Relaxed surfaces of Cu4ZrS4 (I-42m)

Miller indices refer to the conventional cell with roughly a = 5.6 Å, c = 10.8 Å. A slab's termination, or an adsorbate's site, needn't be the most stable one. Unless it was free, the lattice is the bulk crystal's, which may come from another functional.

A (001) slab (12 Cu, 12 S and 3 Zr atoms), relaxed in r2SCAN+rVV10:
27
Lattice="5.5219 0 0 0 5.5219 0 0 0 30.7991" pbc="T T F"
S 1.325 1.325 8.692
S 4.197 4.197 8.692
Cu 0 0 9.946
Zr 2.761 2.761 9.951
Cu 2.761 0 10.057
Cu 0 2.761 10.057
S 4.113 1.409 11.467
S 1.409 4.113 11.467
Cu 0 0 12.6
Cu 2.761 2.761 12.851
S 1.39 1.39 14.026
S 4.132 4.132 14.026
Zr 0 0 15.4
Cu 2.761 0 15.4
Cu 0 2.761 15.4
S 4.132 1.39 16.773
S 1.39 4.132 16.773
Cu 2.761 2.761 17.948
Cu 0 0 18.199
S 1.409 1.409 19.332
S 4.113 4.113 19.332
Cu 2.761 0 20.742
Cu 0 2.761 20.742
Zr 2.761 2.761 20.848
Cu 0 0 20.853
S 4.197 1.325 22.107
S 1.325 4.197 22.107

A (001) slab (16 Cu, 16 S and 4 Zr atoms), relaxed in r2SCAN+rVV10 with the first 12 atoms held:
36
Lattice="5.5219 0 0 0 5.5219 0 0 0 36.1424" pbc="T T F"
Zr 0 0 15.4
Cu 2.761 0 15.4
Cu 0 2.761 15.4
S 4.13 1.392 16.773
S 1.392 4.13 16.773
Cu 2.761 2.761 17.956
Cu 0 0 18.187
S 1.369 1.369 19.37
S 4.153 4.153 19.37
Cu 2.761 0 20.743
Cu 0 2.761 20.743
Zr 2.761 2.761 20.743
S 1.325 1.325 8.692
S 4.197 4.197 8.692
Cu 0 0 9.946
Zr 2.761 2.761 9.951
Cu 2.761 0 10.057
Cu 0 2.761 10.057
S 4.113 1.409 11.467
S 1.409 4.113 11.467
Cu 0 0 12.6
Cu 2.761 2.761 12.851
S 1.39 1.39 14.026
S 4.132 4.132 14.026
S 4.151 1.371 22.116
S 1.371 4.151 22.116
Cu 0 0 23.291
Cu 2.761 2.761 23.543
S 1.352 1.352 24.676
S 4.17 4.17 24.676
Cu 2.761 0 26.085
Cu 0 2.761 26.085
Zr 0 0 26.191
Cu 2.761 2.761 26.196
S 4.086 1.436 27.45
S 1.436 4.086 27.45
